Relaxed surfaces of Mn5Ga2Al (I4/mmm)

Miller indices refer to the conventional cell with roughly a = 3.8 Å, c = 13.9 Å. A slab's termination, or an adsorbate's site, needn't be the most stable one. Unless it was free, the lattice is the bulk crystal's, which may come from another functional.

A (114) slab (10 Al, 20 Ga and 50 Mn atoms), relaxed in r2SCAN:
80
Lattice="5.5847 0 0 0 18.2237 0 0 0 23.1361" pbc="T T F"
Ga 0 2.31 6.938
Ga 2.792 11.422 6.938
Ga 2.792 2.263 7.022
Ga 0 11.375 7.022
Mn 1.39 0.042 7.105
Mn 4.194 0.042 7.105
Mn 1.39 4.498 7.107
Mn 4.194 4.498 7.107
Al 2.792 6.795 7.062
Mn 1.402 9.154 7.105
Mn 4.183 9.154 7.105
Mn 1.402 13.61 7.107
Mn 4.183 13.61 7.107
Al 0 15.907 7.062
Mn 0 6.845 7.162
Mn 2.792 15.956 7.162
Ga 2.792 0.571 9.331
Mn 2.792 5.137 9.329
Ga 0 9.683 9.331
Mn 0 14.249 9.329
Ga 0 0.59 9.358
Mn 1.399 2.81 9.366
Mn 4.185 2.81 9.366
Al 0 5.116 9.369
Mn 1.405 7.421 9.376
Mn 4.18 7.421 9.376
Ga 2.792 9.702 9.358
Mn 1.393 11.922 9.366
Mn 4.192 11.922 9.366
Al 2.792 14.228 9.369
Mn 1.387 16.532 9.376
Mn 4.197 16.532 9.376
Mn 1.395 1.116 11.56
Mn 4.19 1.116 11.56
Mn 0 3.423 11.568
Al 2.792 3.423 11.568
Mn 1.395 5.73 11.576
Mn 4.19 5.73 11.576
Ga 0 7.985 11.565
Ga 2.792 7.973 11.571
Mn 1.398 10.228 11.56
Mn 4.187 10.228 11.56
Al 0 12.535 11.568
Mn 2.792 12.535 11.568
Mn 1.398 14.842 11.576
Mn 4.187 14.842 11.576
Ga 0 17.085 11.571
Ga 2.792 17.096 11.565
Al 0 1.729 13.768
Mn 2.792 1.709 13.807
Mn 1.399 4.036 13.77
Mn 4.185 4.036 13.77
Ga 0 6.256 13.778
Ga 2.792 6.275 13.805
Mn 1.387 8.537 13.76
Mn 4.197 8.537 13.76
Mn 0 10.821 13.807
Al 2.792 10.841 13.768
Mn 1.393 13.148 13.77
Mn 4.192 13.148 13.77
Ga 0 15.387 13.805
Ga 2.792 15.367 13.778
Mn 1.405 17.649 13.76
Mn 4.18 17.649 13.76
Mn 0 0.001 15.974
Mn 1.39 2.348 16.029
Mn 4.194 2.348 16.029
Mn 1.39 6.804 16.031
Mn 4.194 6.804 16.031
Mn 2.792 9.113 15.974
Mn 1.402 11.46 16.029
Mn 4.183 11.46 16.029
Mn 1.402 15.915 16.031
Mn 4.183 15.915 16.031
Al 2.792 0.05 16.074
Ga 2.792 4.582 16.114
Al 0 9.162 16.074
Ga 0 13.694 16.114
Ga 0 4.536 16.198
Ga 2.792 13.648 16.198

A (100) slab (6 Al, 12 Ga and 30 Mn atoms), relaxed in r2SCAN:
48
Lattice="3.949 0 0 0 14.3995 0 0 0 24.1525" pbc="T T F"
Ga 0 3.537 7.01
Ga 0 10.862 7.01
Mn 1.974 1.803 7.094
Mn 1.974 5.32 7.057
Mn 1.974 9.079 7.057
Mn 1.974 12.597 7.094
Mn 0 0 7.233
Al 0 7.2 7.182
Mn 0 1.838 9.131
Ga 1.974 3.583 9.092
Mn 0 5.326 9.097
Mn 1.974 7.2 9.056
Mn 0 9.073 9.097
Ga 1.974 10.817 9.092
Mn 0 12.562 9.131
Al 1.974 0 9.164
Al 0 7.2 11.038
Mn 0 0 11.111
Mn 1.974 1.811 11.135
Ga 0 3.578 11.095
Mn 1.974 5.376 11.072
Mn 1.974 9.023 11.072
Ga 0 10.821 11.095
Mn 1.974 12.589 11.135
Mn 0 5.385 13.016
Mn 1.974 7.2 13.04
Mn 0 9.014 13.016
Al 1.974 0 13.117
Mn 0 1.82 13.082
Ga 1.974 3.617 13.058
Ga 1.974 10.783 13.058
Mn 0 12.579 13.082
Mn 1.974 5.361 15.019
Al 0 7.2 14.984
Mn 1.974 9.039 15.019
Mn 0 0 15.101
Mn 1.974 1.873 15.058
Ga 0 3.615 15.061
Ga 0 10.784 15.061
Mn 1.974 12.527 15.058
Mn 1.974 7.2 16.914
Al 1.974 0 16.975
Mn 0 1.881 17.099
Ga 1.974 3.665 17.142
Mn 0 5.399 17.055
Mn 0 9 17.055
Ga 1.974 10.735 17.142
Mn 0 12.519 17.099

A (116) slab (12 Al, 24 Ga and 60 Mn atoms, net moment 4.1 μB), relaxed in r2SCAN:
96
Lattice="5.5847 0 0 0 22.0918 0 0 0 25.2154" pbc="T T F"
Ga 0 15.466 7.31
Mn 1.385 17.587 7.335
Mn 4.2 17.587 7.335
Ga 2.792 15.489 7.403
Mn 1.392 6.344 7.664
Mn 4.193 6.344 7.664
Al 2.792 19.725 7.923
Al 2.792 8.589 8.019
Mn 0 8.563 8.145
Mn 0 19.732 8.05
Mn 1.403 21.94 8.463
Mn 4.181 21.94 8.463
Mn 1.397 10.799 8.58
Mn 4.188 10.799 8.58
Ga 2.792 2.056 8.735
Ga 0 2.023 8.78
Ga 0 12.995 8.843
Ga 2.792 13.001 8.858
Mn 1.409 4.126 9.418
Mn 4.176 4.126 9.418
Mn 1.388 15.118 9.506
Mn 4.196 15.118 9.506
Al 0 17.406 9.716
Mn 2.792 17.415 9.718
Mn 2.792 6.378 9.91
Al 0 6.353 9.967
Mn 1.405 19.661 10.283
Mn 4.18 19.661 10.283
Mn 1.405 8.6 10.417
Mn 4.18 8.6 10.417
Ga 0 21.891 10.705
Ga 2.792 21.898 10.74
Ga 0 10.806 10.87
Ga 2.792 10.813 10.904
Mn 1.401 1.994 11.182
Mn 4.184 1.994 11.182
Mn 1.395 12.996 11.208
Mn 4.19 12.996 11.208
Mn 0 4.228 11.721
Al 2.792 4.248 11.748
Mn 0 15.277 11.694
Al 2.792 15.261 11.731
Mn 1.391 17.522 12.052
Mn 4.193 17.522 12.052
Mn 1.399 6.492 12.239
Mn 4.186 6.492 12.239
Ga 2.792 19.732 12.536
Ga 0 19.755 12.537
Ga 0 8.713 12.679
Ga 2.792 8.69 12.679
Mn 1.394 21.953 12.976
Mn 4.191 21.953 12.976
Mn 1.401 10.923 13.163
Mn 4.184 10.923 13.163
Al 0 2.105 13.468
Mn 2.792 2.125 13.494
Al 0 13.184 13.484
Mn 2.792 13.168 13.521
Mn 1.392 4.359 14.033
Mn 4.193 4.359 14.033
Mn 1.397 15.449 14.007
Mn 4.187 15.449 14.007
Ga 0 17.632 14.311
Ga 2.792 17.639 14.346
Ga 0 6.546 14.475
Ga 2.792 6.554 14.511
Mn 1.388 19.845 14.799
Mn 4.197 19.845 14.799
Mn 1.387 8.784 14.932
Mn 4.197 8.784 14.932
Al 2.792 0 15.248
Mn 0 22.067 15.305
Mn 0 11.03 15.497
Al 2.792 11.039 15.499
Mn 1.404 13.327 15.709
Mn 4.181 13.327 15.709
Mn 1.383 2.227 15.797
Mn 4.201 2.227 15.797
Ga 2.792 4.33 16.435
Ga 0 15.444 16.357
Ga 2.792 15.45 16.372
Ga 0 4.297 16.48
Mn 1.396 17.645 16.635
Mn 4.189 17.645 16.635
Mn 1.389 6.505 16.752
Mn 4.196 6.505 16.752
Mn 2.792 19.881 17.07
Mn 2.792 8.713 17.165
Al 0 19.856 17.196
Al 0 8.719 17.292
Mn 1.401 0.009 17.552
Mn 4.184 0.009 17.552
Ga 0 12.956 17.813
Mn 1.407 10.858 17.881
Mn 4.177 10.858 17.881
Ga 2.792 12.979 17.905

A (112) slab (8 Al, 16 Ga and 40 Mn atoms), relaxed in r2SCAN:
64
Lattice="5.5847 0 0 0 15.4446 0 0 0 24.6937" pbc="T T F"
Mn 0 0.11 7.149
Al 2.792 15.401 7.182
Mn 1.391 13.211 7.747
Mn 4.194 13.211 7.747
Mn 1.378 5.531 7.841
Mn 4.207 5.531 7.841
Ga 0 3.303 8.129
Ga 0 11.018 8.222
Ga 2.792 3.371 8.298
Ga 2.792 11.016 8.299
Mn 1.397 8.841 8.948
Mn 4.188 8.841 8.948
Mn 1.405 1.265 9.047
Mn 4.179 1.265 9.047
Al 0 14.479 9.74
Mn 2.792 14.455 9.749
Al 0 6.709 9.796
Mn 2.792 6.706 9.751
Mn 1.391 4.479 10.423
Mn 4.194 4.479 10.423
Mn 1.396 12.237 10.393
Mn 4.188 12.237 10.393
Ga 0 2.348 11.025
Ga 2.792 2.336 11.027
Ga 0 10.077 10.979
Ga 2.792 10.051 10.957
Mn 1.397 0.203 11.704
Mn 4.187 0.203 11.704
Mn 1.395 7.952 11.723
Mn 4.189 7.952 11.723
Al 2.792 5.709 12.345
Mn 0 13.429 12.325
Al 2.792 13.42 12.349
Mn 0 5.699 12.369
Mn 1.397 3.481 12.99
Mn 4.187 3.481 12.99
Mn 1.395 11.176 12.971
Mn 4.189 11.176 12.971
Ga 0 1.335 13.669
Ga 2.792 1.348 13.667
Ga 0 9.051 13.715
Ga 2.792 9.077 13.737
Mn 1.396 6.892 14.301
Mn 4.188 6.892 14.301
Mn 1.391 14.65 14.27
Mn 4.194 14.65 14.27
Mn 2.792 4.673 14.945
Al 0 12.419 14.897
Mn 2.792 12.422 14.943
Al 0 4.649 14.953
Mn 1.405 2.419 15.648
Mn 4.179 2.419 15.648
Mn 1.397 10.287 15.746
Mn 4.188 10.287 15.746
Ga 2.792 0.312 16.396
Ga 2.792 8.113 16.395
Ga 0 8.111 16.472
Ga 0 0.38 16.565
Mn 1.391 5.918 16.947
Mn 4.194 5.918 16.947
Mn 1.378 13.597 16.852
Mn 4.207 13.597 16.852
Mn 0 3.574 17.545
Al 2.792 3.727 17.513
